Relaxed structures: Pnnm In4Se3(100) on P-4m2 AlGaAs2(001) [zincblende (100)]

2 cells of In4Se3(100) on 8 of AlGaAs2(001), with [001] along [010]; the film is strained by +3.5% and −2.2% in the plane and −0.5% along its normal. The learned potential PET-MAD placed the film on the substrate, for up to three pairs of terminations. DFT then relaxed up to 6 Å on each side of the interface, with the rest of the substrate held and the rest of the film rigid, and the same atoms of each slab alone.

The interface (32 Al, 64 As, 32 Ga, 64 In and 48 Se atoms), relaxed in r2SCAN+rVV10:
240
Lattice="0 7.9918 0 -15.9836 0 0 0 0 60.48" pbc="T T F"
Ga -7.992 0 7.471
Ga 0 0 7.471
As -11.988 1.713 7.523
As -3.996 1.713 7.523
As -7.994 2.283 7.519
As -0.003 2.283 7.519
Ga -11.988 3.996 7.471
Ga -3.996 3.996 7.471
As -7.992 5.709 7.523
As 0 5.709 7.523
As -11.99 6.279 7.519
As -3.999 6.279 7.519
Al -13.987 1.995 9.014
Al -9.991 1.995 9.016
Al -5.995 1.995 9.014
Al -1.999 1.995 9.016
Al -13.987 5.99 9.016
Al -9.991 5.991 9.014
Al -5.995 5.99 9.016
Al -1.999 5.991 9.014
As -13.98 3.992 10.452
As -9.995 3.994 10.452
As -5.988 3.992 10.452
As -2.003 3.994 10.452
As -13.991 7.989 10.452
As -9.984 7.988 10.452
As -5.999 7.989 10.452
As -1.992 7.988 10.452
Ga -11.988 0 11.865
Ga -7.992 0 11.865
Ga -3.996 0 11.865
Ga 0 0 11.865
Ga -11.988 3.996 11.865
Ga -7.992 3.996 11.865
Ga -3.996 3.996 11.865
Ga 0 3.996 11.865
As -11.988 1.998 13.286
As -7.992 1.998 13.286
As -3.996 1.998 13.286
As 0 1.998 13.286
As -11.988 5.994 13.286
As -7.992 5.994 13.286
As -3.996 5.994 13.286
As 0 5.994 13.286
Al -13.986 1.998 14.701
Al -9.99 1.998 14.701
Al -5.994 1.998 14.701
Al -1.998 1.998 14.701
Al -13.986 5.994 14.701
Al -9.99 5.994 14.701
Al -5.994 5.994 14.701
Al -1.998 5.994 14.701
As -13.986 0 16.116
As -9.99 0 16.116
As -5.994 0 16.116
As -1.998 0 16.116
As -13.986 3.996 16.116
As -9.99 3.996 16.116
As -5.994 3.996 16.116
As -1.998 3.996 16.116
Ga -11.988 0 17.537
Ga -7.992 0 17.537
Ga -3.996 0 17.537
Ga 0 0 17.537
Ga -11.988 3.996 17.537
Ga -7.992 3.996 17.537
Ga -3.996 3.996 17.537
Ga 0 3.996 17.537
As -11.988 1.998 18.958
As -7.992 1.998 18.958
As -3.996 1.998 18.958
As 0 1.998 18.958
As -11.988 5.994 18.958
As -7.992 5.994 18.958
As -3.996 5.994 18.958
As 0 5.994 18.958
Al -13.986 1.998 20.373
Al -9.99 1.998 20.373
Al -5.994 1.998 20.373
Al -1.998 1.998 20.373
Al -13.986 5.994 20.373
Al -9.99 5.994 20.373
Al -5.994 5.994 20.373
Al -1.998 5.994 20.373
As -13.986 0 21.788
As -9.99 0 21.788
As -5.994 0 21.788
As -1.998 0 21.788
As -13.986 3.996 21.788
As -9.99 3.996 21.788
As -5.994 3.996 21.788
As -1.998 3.996 21.788
Ga -7.988 3.994 23.136
Ga -3.992 0.008 23.204
Ga -12.003 3.989 23.206
Ga -3.991 4.01 23.212
Ga -11.99 7.981 23.198
Ga -7.992 7.984 23.184
Ga 0.001 0.007 23.255
Ga -15.977 3.996 23.264
As -7.971 2.027 24.517
As -7.99 5.954 24.529
As -12.002 1.981 24.608
As -3.969 2.005 24.624
As -12.026 5.991 24.618
As -3.986 6.014 24.638
As -15.974 1.995 24.746
As -15.957 6.007 24.732
Al -9.944 2.032 25.927
Al -9.977 5.888 25.934
Al -6.014 2.034 25.964
Al -6.04 6.003 25.987
Al -13.915 1.954 26.141
Al -2.043 1.968 26.144
Al -2.02 5.99 26.107
Al -13.929 6.036 26.179
As -9.712 7.954 27.181
As -6.403 0.044 27.306
As -10.28 3.944 27.47
As -13.801 3.978 27.523
As -5.724 4.011 27.464
As -2.142 4.007 27.548
As -2.12 7.952 27.569
As -13.922 0.033 27.673
Ga -8.007 3.97 27.801
Ga -11.63 0.004 28.524
Ga -4.409 7.946 28.496
Ga -15.964 4.016 28.559
In -8.261 7.661 29.51
In -3.256 4.071 29.972
Se -11.159 6.029 30.018
In -1.929 0.423 30.149
In -13.253 4.406 30.116
Se -10.624 1.598 30.262
Se -4.386 1.705 30.283
In -14.294 0.116 30.381
Se -15.941 2.234 30.359
Se -15.608 5.712 30.395
Se -4.655 6.248 30.357
In -7.157 4.962 30.621
In -11.863 7.729 31.929
In -11.878 3.192 32.146
In -1.635 3.916 32.291
In -1.669 7.694 32.745
In -5.439 7.917 33.294
In -5.422 3.74 33.446
Se -2.925 1.87 33.845
In -15.335 3.947 33.865
Se -8.23 5.81 33.91
Se -3.092 5.82 33.929
In -15.148 7.785 33.895
Se -8.183 1.789 33.958
Se -13.433 5.803 34.04
Se -13.57 1.933 34.053
In -9.946 3.785 34.079
In -10.025 7.814 34.065
In -1.992 1.853 36.322
In -1.992 5.849 36.322
Se -5.496 3.85 36.383
Se -0.19 3.846 36.443
Se -5.496 7.846 36.383
Se -0.19 7.842 36.443
In -7.21 1.854 36.518
In -7.21 5.85 36.518
Se -10.943 3.841 36.561
Se -10.943 7.837 36.561
In -13.405 1.871 36.989
In -13.405 5.867 36.989
In -9.591 1.836 37.962
In -9.591 5.832 37.962
In -3.61 1.847 38.607
In -3.61 5.843 38.607
In -15.787 1.802 39.598
In -15.787 5.798 39.598
Se -2.251 3.84 40.015
Se -2.251 7.835 40.015
In -5.981 1.832 40.066
Se -13.002 3.839 40.133
In -5.981 5.828 40.066
Se -13.002 7.835 40.133
Se -7.692 3.829 40.187
Se -7.692 7.824 40.187
In -11.201 1.829 40.256
In -11.201 5.825 40.256
Se -15.687 1.834 42.55
In -3.206 3.825 42.481
Se -15.687 5.83 42.55
In -3.206 7.821 42.481
Se -5.008 1.839 42.606
Se -5.008 5.835 42.606
Se -10.236 1.833 42.72
In -13.975 3.831 42.671
Se -10.236 5.829 42.72
In -13.975 7.827 42.671
In -7.789 3.814 43.137
In -7.789 7.81 43.137
In -11.597 3.833 44.119
In -11.597 7.829 44.119
In -1.594 3.819 44.775
In -1.594 7.815 44.775
In -5.423 3.875 45.745
In -5.423 7.871 45.745
Se -2.954 1.842 46.168
In -15.199 3.858 46.221
Se -2.954 5.838 46.168
In -15.199 7.854 46.221
Se -8.18 1.844 46.289
Se -8.18 5.84 46.289
Se -13.489 1.859 46.351
In -9.982 3.849 46.409
Se -13.489 5.855 46.351
In -9.982 7.845 46.409
In -2.021 1.845 48.675
Se -5.558 3.85 48.677
Se -0.181 3.84 48.745
In -2.021 5.841 48.675
Se -5.558 7.846 48.677
Se -0.181 7.836 48.745
In -7.278 1.869 48.791
Se -10.834 3.775 48.843
In -7.278 5.865 48.791
Se -10.834 7.771 48.843
In -12.918 1.764 49.086
In -12.918 5.76 49.086
In -9.306 1.468 50.702
In -9.306 5.463 50.702
In -3.293 1.865 51.186
In -3.293 5.861 51.186
In -15.595 1.2 51.79
In -15.595 5.196 51.79
In -11.844 1.841 51.897
In -6.049 1.885 51.901
In -11.844 5.837 51.897
In -6.049 5.881 51.901
Se -7.721 3.888 52.483
Se -2.246 3.86 52.528
Se -7.721 7.884 52.483
Se -2.246 7.856 52.528
Se -13.032 3.824 53.024
Se -13.032 7.819 53.024

The strained slab of Pnnm In4Se3(100) alone (64 In and 48 Se atoms), relaxed in r2SCAN+rVV10:
112
Lattice="0 7.9918 0 -15.9836 0 0 0 0 38.4" pbc="T T F"
Se -5.098 1.814 7.533
Se -5.1 5.81 7.535
Se -10.137 1.915 7.976
Se -10.136 5.911 7.976
Se -15.655 1.972 8.066
Se -15.655 5.968 8.067
In -3.878 3.819 8.626
In -3.878 7.815 8.625
In -13.989 3.973 8.674
In -13.99 7.968 8.675
In -7.579 3.096 8.933
In -7.579 7.094 8.934
In -11.204 3.917 9.304
In -11.205 7.913 9.304
In -1.338 3.516 9.896
In -1.339 7.511 9.898
In -4.928 3.809 11.472
In -4.928 7.805 11.472
Se -2.851 1.819 11.733
Se -2.852 5.814 11.733
Se -8.173 1.865 11.842
In -15.262 3.877 11.786
Se -8.173 5.861 11.842
In -15.261 7.873 11.787
Se -13.539 1.868 11.879
In -10.025 3.871 11.871
Se -13.539 5.863 11.879
In -10.025 7.867 11.871
In -1.979 1.879 14.155
Se -5.482 3.876 14.216
In -1.979 5.875 14.155
Se -5.482 7.872 14.216
Se -0.177 3.871 14.276
Se -0.177 7.867 14.276
In -7.196 1.88 14.352
Se -10.93 3.867 14.395
In -7.196 5.876 14.352
Se -10.93 7.863 14.395
In -13.391 1.897 14.823
In -13.391 5.892 14.823
In -9.578 1.861 15.796
In -9.578 5.857 15.796
In -3.597 1.873 16.441
In -3.597 5.869 16.441
In -15.773 1.828 17.432
In -15.773 5.824 17.432
Se -2.237 3.865 17.848
Se -2.237 7.861 17.848
In -5.967 1.858 17.9
In -5.967 5.854 17.9
Se -12.989 3.865 17.967
Se -7.678 3.854 18.021
Se -7.678 7.85 18.021
Se -12.989 7.861 17.967
In -11.188 1.855 18.09
In -11.188 5.851 18.09
In -3.192 3.85 20.315
In -3.192 7.846 20.315
Se -15.674 1.86 20.383
Se -4.994 1.865 20.439
Se -15.674 5.856 20.383
Se -4.994 5.861 20.439
In -13.961 3.856 20.504
In -13.961 7.852 20.504
Se -10.223 1.859 20.554
Se -10.223 5.854 20.554
In -7.775 3.84 20.971
In -7.775 7.836 20.971
In -11.584 3.859 21.953
In -11.584 7.854 21.953
In -1.58 3.845 22.608
In -1.58 7.84 22.608
In -5.409 3.901 23.579
In -5.409 7.897 23.579
Se -2.94 1.868 24.002
Se -2.94 5.864 24.002
Se -8.166 1.87 24.123
In -15.185 3.883 24.054
Se -8.166 5.866 24.123
In -15.185 7.879 24.054
Se -13.475 1.885 24.185
In -9.968 3.874 24.243
Se -13.475 5.88 24.185
In -9.968 7.87 24.243
In -2.008 1.871 26.508
Se -5.544 3.876 26.511
In -2.008 5.867 26.508
Se -5.544 7.872 26.511
In -7.264 1.894 26.625
Se -0.168 3.865 26.579
In -7.264 5.89 26.625
Se -0.168 7.861 26.579
Se -10.821 3.801 26.676
Se -10.821 7.797 26.676
In -12.905 1.789 26.92
In -12.905 5.785 26.92
In -9.292 1.493 28.536
In -9.292 5.489 28.536
In -3.28 1.891 29.02
In -3.28 5.887 29.02
In -15.582 1.226 29.624
In -15.582 5.221 29.624
In -11.831 1.867 29.73
In -6.035 1.911 29.735
In -11.831 5.863 29.73
In -6.035 5.907 29.735
Se -7.707 3.914 30.317
Se -7.707 7.91 30.317
Se -2.232 3.886 30.361
Se -2.232 7.882 30.361
Se -13.018 3.849 30.858
Se -13.018 7.845 30.858

The interface (32 Al, 64 As, 32 Ga, 64 In and 48 Se atoms), relaxed in r2SCAN+rVV10:
240
Lattice="0 7.9918 0 -15.9836 0 0 0 0 60.48" pbc="T T F"
Ga -7.992 0 7.585
Ga 0 0 7.585
As -11.988 1.713 7.637
As -3.996 1.713 7.637
As -7.994 2.283 7.634
As -0.003 2.283 7.634
Ga -11.988 3.996 7.585
Ga -3.996 3.996 7.585
As -7.992 5.709 7.637
As 0 5.709 7.637
As -11.99 6.279 7.634
As -3.999 6.279 7.634
Al -13.987 1.995 9.129
Al -9.991 1.995 9.131
Al -5.995 1.995 9.129
Al -1.999 1.995 9.131
Al -13.987 5.99 9.131
Al -9.991 5.991 9.129
Al -5.995 5.99 9.131
Al -1.999 5.991 9.129
As -13.98 3.992 10.566
As -9.995 3.994 10.567
As -5.988 3.992 10.566
As -2.003 3.994 10.567
As -13.991 7.989 10.567
As -9.984 7.988 10.566
As -5.999 7.989 10.567
As -1.992 7.988 10.566
Ga -11.988 0 11.98
Ga -7.992 0 11.98
Ga -3.996 0 11.98
Ga 0 0 11.98
Ga -11.988 3.996 11.98
Ga -7.992 3.996 11.98
Ga -3.996 3.996 11.98
Ga 0 3.996 11.98
As -11.988 1.998 13.401
As -7.992 1.998 13.401
As -3.996 1.998 13.401
As 0 1.998 13.401
As -11.988 5.994 13.401
As -7.992 5.994 13.401
As -3.996 5.994 13.401
As 0 5.994 13.401
Al -13.986 1.998 14.816
Al -9.99 1.998 14.816
Al -5.994 1.998 14.816
Al -1.998 1.998 14.816
Al -13.986 5.994 14.816
Al -9.99 5.994 14.816
Al -5.994 5.994 14.816
Al -1.998 5.994 14.816
As -13.986 0 16.231
As -9.99 0 16.231
As -5.994 0 16.231
As -1.998 0 16.231
As -13.986 3.996 16.231
As -9.99 3.996 16.231
As -5.994 3.996 16.231
As -1.998 3.996 16.231
Ga -11.988 0 17.651
Ga -7.992 0 17.651
Ga -3.996 0 17.651
Ga 0 0 17.651
Ga -11.988 3.996 17.651
Ga -7.992 3.996 17.651
Ga -3.996 3.996 17.651
Ga 0 3.996 17.651
As -11.988 1.998 19.072
As -7.992 1.998 19.072
As -3.996 1.998 19.072
As 0 1.998 19.072
As -11.988 5.994 19.072
As -7.992 5.994 19.072
As -3.996 5.994 19.072
As 0 5.994 19.072
Al -13.986 1.998 20.487
Al -9.99 1.998 20.487
Al -5.994 1.998 20.487
Al -1.998 1.998 20.487
Al -13.986 5.994 20.487
Al -9.99 5.994 20.487
Al -5.994 5.994 20.487
Al -1.998 5.994 20.487
As -13.986 0 21.902
As -9.99 0 21.902
As -5.994 0 21.902
As -1.998 0 21.902
As -13.986 3.996 21.902
As -9.99 3.996 21.902
As -5.994 3.996 21.902
As -1.998 3.996 21.902
Ga -3.999 0.001 23.31
Ga -7.988 0.072 23.338
Ga -15.968 3.948 23.259
Ga -11.993 4.03 23.336
Ga -3.997 4.011 23.331
Ga -15.972 7.957 23.305
Ga -11.993 7.978 23.333
Ga -8.006 4.028 23.363
As -15.922 5.912 24.635
As -15.897 1.985 24.652
As -12.016 2.009 24.693
As -8.037 2.046 24.825
As -3.991 1.985 24.781
As -11.97 6.007 24.78
As -3.988 6.038 24.833
As -7.992 6.077 24.765
Al -1.852 2.013 26.066
Al -1.834 5.884 26.116
Al -13.96 1.856 26.175
Al -10.133 2.029 26.209
Al -6.02 2.096 26.228
Al -14.017 5.95 26.164
Al -9.969 6.123 26.228
Al -6.066 6.043 26.26
Ga -3.871 7.984 27.001
As -2.169 3.929 27.548
As -10.032 4.084 27.538
As -14.457 7.9 27.539
As -1.492 7.962 27.472
As -13.861 3.89 27.6
As -10.265 0.093 27.698
As -5.97 4.073 27.704
As -6.168 0.12 27.76
Ga -0.025 3.688 28.559
Ga -12.457 7.506 28.836
Ga -8.066 3.724 28.925
In -11.915 4.884 29.301
In -8.937 1.325 29.766
In -4.281 4.357 29.769
In -4.62 0.566 30.079
In -1.823 0.427 30.295
Se -0.228 2.573 30.73
Se -0.107 6.496 30.84
Se -10.923 2.948 31.109
In -8.098 5.22 31.052
In -12.527 0.761 31.159
In -1.926 4.671 31.17
Se -5.604 6.399 31.211
Se -9.91 7.196 31.181
Se -5.694 2.62 31.269
Se -2.617 0.658 33.267
Se -13.448 0.797 33.632
In -4.368 2.608 33.597
Se -13.275 4.821 33.637
In -4.37 6.719 33.605
Se -7.855 0.995 33.708
In -9.75 2.8 33.66
Se -2.631 4.667 33.718
Se -8.082 4.856 33.678
In -15.737 6.753 33.912
In -9.618 7.082 33.855
In -15.572 3.064 34.222
In -12.094 2.798 35.129
In -12.094 6.794 35.129
In -6.114 2.81 35.774
In -6.114 6.806 35.774
In -2.307 2.764 36.765
In -2.307 6.76 36.765
Se -4.754 0.806 37.181
In -8.484 2.794 37.233
Se -4.754 4.802 37.181
In -8.484 6.79 37.233
Se -15.505 0.805 37.3
Se -15.505 4.801 37.3
Se -10.195 0.795 37.354
In -13.704 2.792 37.423
Se -10.195 4.791 37.354
In -13.704 6.787 37.423
In -5.709 0.791 39.648
In -5.709 4.787 39.648
Se -2.207 2.796 39.717
Se -2.207 6.792 39.717
In -0.495 0.797 39.837
Se -7.511 2.801 39.773
In -0.495 4.793 39.837
Se -7.511 6.797 39.773
Se -12.74 2.795 39.887
Se -12.74 6.791 39.887
In -10.292 0.78 40.304
In -10.292 4.776 40.304
In -14.101 0.799 41.286
In -14.101 4.795 41.286
In -4.097 0.785 41.942
In -4.097 4.781 41.942
In -7.926 0.841 42.912
In -7.926 4.837 42.912
Se -5.457 2.804 43.335
Se -5.457 6.8 43.335
In -1.719 0.824 43.387
In -1.719 4.82 43.387
Se -10.683 2.806 43.456
Se -0.009 2.821 43.518
Se -10.683 6.802 43.456
Se -0.009 6.817 43.518
In -12.485 0.815 43.576
In -12.485 4.811 43.576
In -4.496 2.815 45.804
In -4.496 6.811 45.804
Se -7.999 0.816 45.865
Se -2.694 0.812 45.925
Se -7.999 4.812 45.865
Se -2.694 4.808 45.925
Se -13.447 0.807 46.043
In -9.713 2.816 46.001
Se -13.447 4.803 46.043
In -9.713 6.812 46.001
In -15.908 2.833 46.472
In -15.908 6.829 46.472
In -12.094 2.798 47.445
In -12.094 6.794 47.445
In -6.114 2.81 48.09
In -6.114 6.806 48.09
In -2.52 2.813 49.08
In -2.52 6.809 49.08
Se -4.733 0.814 49.429
Se -4.733 4.809 49.429
Se -10.165 0.82 49.642
In -8.447 2.821 49.596
Se -10.165 4.816 49.642
In -8.447 6.816 49.596
Se -15.536 0.816 49.704
In -13.731 2.815 49.698
Se -15.536 4.812 49.704
In -13.731 6.811 49.698
In -0.816 0.821 52.113
Se -7.549 2.815 52.107
In -0.816 4.817 52.113
Se -7.549 6.811 52.107
Se -12.593 2.808 52.154
Se -2.427 2.818 52.195
Se -12.593 6.804 52.154
Se -2.427 6.814 52.195
In -5.402 0.811 52.286
In -5.402 4.807 52.286
In -9.667 0.816 52.68
In -9.667 4.812 52.68
In -14.121 0.805 52.977
In -14.121 4.801 52.977

The strained slab of Pnnm In4Se3(100) alone (64 In and 48 Se atoms), relaxed in r2SCAN+rVV10:
112
Lattice="0 7.9918 0 -15.9836 0 0 0 0 38.4" pbc="T T F"
In -4.025 0.872 8.519
In -4.027 4.869 8.513
In -8.537 0.873 8.596
In -8.54 4.868 8.596
In -12.757 0.872 8.955
Se -15.733 2.873 9.03
In -12.75 4.868 8.953
Se -15.733 6.865 9.03
In -1.334 0.873 9.116
In -1.338 4.869 9.13
Se -10.613 2.87 9.203
Se -5.619 2.87 9.152
Se -10.613 6.867 9.203
Se -5.619 6.867 9.152
Se -2.661 0.874 11.539
Se -2.658 4.87 11.55
Se -7.991 0.873 11.604
In -4.454 2.873 11.631
Se -7.991 4.869 11.602
In -4.455 6.867 11.631
In -9.725 2.871 11.719
In -9.725 6.867 11.719
Se -13.399 0.873 11.807
Se -13.4 4.868 11.804
In -15.605 2.873 12.244
In -15.604 6.87 12.244
In -12.081 2.871 13.219
In -12.081 6.867 13.219
In -6.1 2.883 13.864
In -6.1 6.878 13.864
In -2.293 2.837 14.855
In -2.293 6.833 14.855
Se -4.741 0.879 15.271
In -8.47 2.867 15.323
Se -4.741 4.875 15.271
In -8.47 6.863 15.323
Se -15.492 0.878 15.39
Se -10.182 0.868 15.444
Se -15.492 4.874 15.39
Se -10.182 4.864 15.444
In -13.691 2.865 15.512
In -13.691 6.86 15.512
In -5.696 0.864 17.738
In -5.696 4.86 17.738
Se -2.194 2.869 17.806
Se -2.194 6.865 17.806
In -0.481 0.87 17.927
Se -7.497 2.874 17.862
In -0.481 4.866 17.927
Se -7.497 6.87 17.862
Se -12.726 2.868 17.977
Se -12.726 6.864 17.977
In -10.278 0.853 18.394
In -10.278 4.849 18.394
In -14.087 0.872 19.376
In -14.087 4.868 19.376
In -4.084 0.858 20.031
In -4.084 4.854 20.031
In -7.913 0.914 21.002
In -7.913 4.91 21.002
Se -5.443 2.877 21.425
Se -5.443 6.873 21.425
In -1.705 0.897 21.477
Se -10.67 2.879 21.546
In -1.705 4.893 21.477
Se -10.67 6.875 21.546
Se -15.979 2.894 21.608
Se -15.979 6.89 21.608
In -12.472 0.888 21.666
In -12.472 4.884 21.666
In -4.482 2.888 23.894
In -4.482 6.884 23.894
Se -7.986 0.889 23.955
Se -2.68 0.885 24.015
Se -7.986 4.885 23.955
Se -2.68 4.881 24.015
Se -13.433 0.88 24.133
In -9.7 2.889 24.09
Se -13.433 4.876 24.133
In -9.7 6.885 24.09
In -15.895 2.906 24.562
In -15.895 6.902 24.562
In -12.081 2.871 25.535
In -12.081 6.867 25.535
In -6.1 2.883 26.18
In -6.1 6.878 26.18
In -2.507 2.886 27.17
In -2.507 6.882 27.17
Se -4.72 0.886 27.519
Se -4.72 4.882 27.519
Se -10.152 0.893 27.732
In -8.434 2.893 27.686
Se -10.152 4.889 27.732
In -8.434 6.889 27.686
Se -15.522 0.889 27.794
In -13.717 2.888 27.788
Se -15.522 4.885 27.794
In -13.717 6.884 27.788
In -0.803 0.894 30.203
Se -12.579 2.881 30.243
Se -7.536 2.888 30.197
In -0.803 4.89 30.203
Se -12.579 6.877 30.243
Se -7.536 6.884 30.197
Se -2.413 2.891 30.285
Se -2.413 6.887 30.285
In -5.388 0.884 30.376
In -5.388 4.88 30.376
In -9.653 0.889 30.77
In -9.653 4.885 30.77
In -14.107 0.878 31.067
In -14.107 4.874 31.067

The interface (32 Al, 64 As, 32 Ga, 64 In and 48 Se atoms), relaxed in r2SCAN+rVV10:
240
Lattice="0 7.9918 0 -15.9836 0 0 0 0 60.48" pbc="T T F"
Ga -7.992 0 6.887
Ga 0 0 6.887
As -11.988 1.713 6.939
As -3.996 1.713 6.939
As -7.994 2.283 6.936
As -0.003 2.283 6.936
Ga -11.988 3.996 6.887
Ga -3.996 3.996 6.887
As -7.992 5.709 6.939
As 0 5.709 6.939
As -11.99 6.279 6.936
As -3.999 6.279 6.936
Al -13.987 1.995 8.43
Al -9.991 1.995 8.432
Al -5.995 1.995 8.43
Al -1.999 1.995 8.432
Al -13.987 5.99 8.432
Al -9.991 5.991 8.43
Al -5.995 5.99 8.432
Al -1.999 5.991 8.43
As -13.98 3.992 9.868
As -9.995 3.994 9.868
As -5.988 3.992 9.868
As -2.003 3.994 9.868
As -13.991 7.989 9.868
As -9.984 7.988 9.868
As -5.999 7.989 9.868
As -1.992 7.988 9.868
Ga -11.988 0 11.281
Ga -7.992 0 11.281
Ga -3.996 0 11.281
Ga 0 0 11.281
Ga -11.988 3.996 11.281
Ga -7.992 3.996 11.281
Ga -3.996 3.996 11.281
Ga 0 3.996 11.281
As -11.988 1.998 12.702
As -7.992 1.998 12.702
As -3.996 1.998 12.702
As 0 1.998 12.702
As -11.988 5.994 12.702
As -7.992 5.994 12.702
As -3.996 5.994 12.702
As 0 5.994 12.702
Al -13.986 1.998 14.117
Al -9.99 1.998 14.117
Al -5.994 1.998 14.117
Al -1.998 1.998 14.117
Al -13.986 5.994 14.117
Al -9.99 5.994 14.117
Al -5.994 5.994 14.117
Al -1.998 5.994 14.117
As -13.986 0 15.532
As -9.99 0 15.532
As -5.994 0 15.532
As -1.998 0 15.532
As -13.986 3.996 15.532
As -9.99 3.996 15.532
As -5.994 3.996 15.532
As -1.998 3.996 15.532
Ga -11.988 0 16.953
Ga -7.992 0 16.953
Ga -3.996 0 16.953
Ga 0 0 16.953
Ga -11.988 3.996 16.953
Ga -7.992 3.996 16.953
Ga -3.996 3.996 16.953
Ga 0 3.996 16.953
As -11.988 1.998 18.374
As -7.992 1.998 18.374
As -3.996 1.998 18.374
As 0 1.998 18.374
As -11.988 5.994 18.374
As -7.992 5.994 18.374
As -3.996 5.994 18.374
As 0 5.994 18.374
Al -13.986 1.998 19.789
Al -9.99 1.998 19.789
Al -5.994 1.998 19.789
Al -1.998 1.998 19.789
Al -13.986 5.994 19.789
Al -9.99 5.994 19.789
Al -5.994 5.994 19.789
Al -1.998 5.994 19.789
As -13.986 0 21.204
As -9.99 0 21.204
As -5.994 0 21.204
As -1.998 0 21.204
As -13.986 3.996 21.204
As -9.99 3.996 21.204
As -5.994 3.996 21.204
As -1.998 3.996 21.204
Ga -15.979 0.011 22.612
Ga -11.987 0.006 22.648
Ga -4.01 0.023 22.61
Ga -15.98 4.032 22.572
Ga -11.982 3.984 22.647
Ga -7.978 3.986 22.638
Ga -4 3.971 22.625
Ga -7.995 7.953 22.64
As -8.015 1.97 24.036
As -0.021 2.055 23.965
As -4.006 6.003 23.975
As -0.015 5.99 24.013
As -11.971 1.992 24.127
As -4.039 1.986 24.06
As -11.935 5.991 24.095
As -7.944 5.964 24.085
Al -1.987 2.013 25.406
Al -14.07 2.099 25.417
Al -14.003 5.954 25.41
Al -2.051 6.17 25.399
Al -6.06 1.925 25.495
Al -5.903 5.965 25.498
Al -9.917 2.092 25.575
Al -9.902 5.904 25.56
As -14.152 0.011 26.821
As -1.516 0.08 26.795
As -2.362 4.098 26.756
As -6.026 3.925 26.904
As -13.939 4.006 26.973
As -5.852 7.926 26.971
Ga -11.803 7.968 27.016
As -9.533 7.989 26.999
As -10.283 4.01 27.084
Ga -0.238 4.434 27.588
Ga -3.609 0.436 27.893
Ga -8.128 4.128 28.146
In -4.114 2.982 28.617
In -7.259 6.724 29.069
In -14.546 7.576 29.438
In -14.294 3.395 29.686
Se -0.137 5.443 29.851
Se -0.125 1.543 30.149
In -3.345 6.987 30.097
Se -5.091 4.837 30.426
In -7.527 2.969 30.473
Se -5.902 0.841 30.633
Se -10.369 1.167 30.706
Se -10.415 5.313 30.74
In -12.223 7.218 30.933
In -11.94 3.229 31.03
Se -2.618 2.943 32.688
Se -2.717 7.049 32.716
In -4.517 1.089 32.944
In -4.35 4.886 33.02
In -15.973 1.127 33.141
Se -7.895 3.148 33.122
Se -7.759 7.08 33.199
In -9.512 1.012 33.296
Se -13.25 3.087 33.338
In -9.549 5.236 33.309
Se -13.309 7.091 33.339
In -0.353 4.912 33.557
In -11.949 1.088 34.672
In -11.949 5.083 34.672
In -5.969 1.099 35.317
In -5.969 5.095 35.317
In -2.161 1.054 36.308
In -2.161 5.05 36.308
Se -4.609 3.091 36.724
Se -4.609 7.087 36.724
In -8.339 1.084 36.776
Se -15.36 3.091 36.843
In -8.339 5.08 36.776
Se -15.36 7.087 36.843
Se -10.05 3.08 36.897
Se -10.05 7.076 36.897
In -13.559 1.081 36.966
In -13.559 5.077 36.966
In -5.564 3.077 39.191
In -5.564 7.072 39.191
Se -7.366 1.091 39.316
Se -2.062 1.086 39.26
Se -7.366 5.087 39.316
Se -2.062 5.082 39.26
Se -12.595 1.085 39.43
In -0.349 3.082 39.38
Se -12.595 5.081 39.43
In -0.349 7.078 39.38
In -10.147 3.066 39.847
In -10.147 7.062 39.847
In -13.955 3.085 40.829
In -13.955 7.081 40.829
In -3.952 3.071 41.485
In -3.952 7.067 41.485
In -7.781 3.127 42.455
In -7.781 7.123 42.455
Se -5.312 1.094 42.878
In -1.573 3.11 42.93
Se -5.312 5.09 42.878
In -1.573 7.105 42.93
Se -10.538 1.096 42.999
Se -10.538 5.092 42.999
Se -15.847 1.111 43.061
In -12.34 3.1 43.119
Se -15.847 5.107 43.061
In -12.34 7.096 43.119
In -4.35 1.105 45.347
In -4.35 5.101 45.347
Se -7.854 3.102 45.408
Se -7.854 7.098 45.408
In -9.568 1.106 45.544
Se -2.549 3.098 45.468
In -9.568 5.102 45.544
Se -2.549 7.093 45.468
Se -13.301 3.093 45.586
Se -13.301 7.089 45.586
In -15.763 1.123 46.015
In -15.763 5.119 46.015
In -11.949 1.088 46.988
In -11.949 5.083 46.988
In -5.969 1.099 47.633
In -5.969 5.095 47.633
In -2.254 1.109 48.786
In -2.254 5.105 48.786
Se -15.444 3.107 48.852
Se -15.444 7.103 48.852
In -8.332 1.109 49.093
Se -4.675 3.099 49.055
In -8.332 5.105 49.093
Se -4.675 7.095 49.055
In -13.637 1.112 49.201
Se -10.071 3.104 49.154
In -13.637 5.108 49.201
Se -10.071 7.1 49.154
In -15.599 3.108 51.509
In -15.599 7.104 51.509
Se -7.522 1.104 51.672
In -5.545 3.097 51.699
Se -7.522 5.1 51.672
In -5.545 7.093 51.699
Se -13.712 1.112 51.845
Se -1.562 1.112 51.788
Se -13.712 5.108 51.845
Se -1.562 5.108 51.788
In -10.006 3.096 52.073
In -10.006 7.092 52.073
In -3.051 3.111 53.602
In -3.051 7.107 53.602
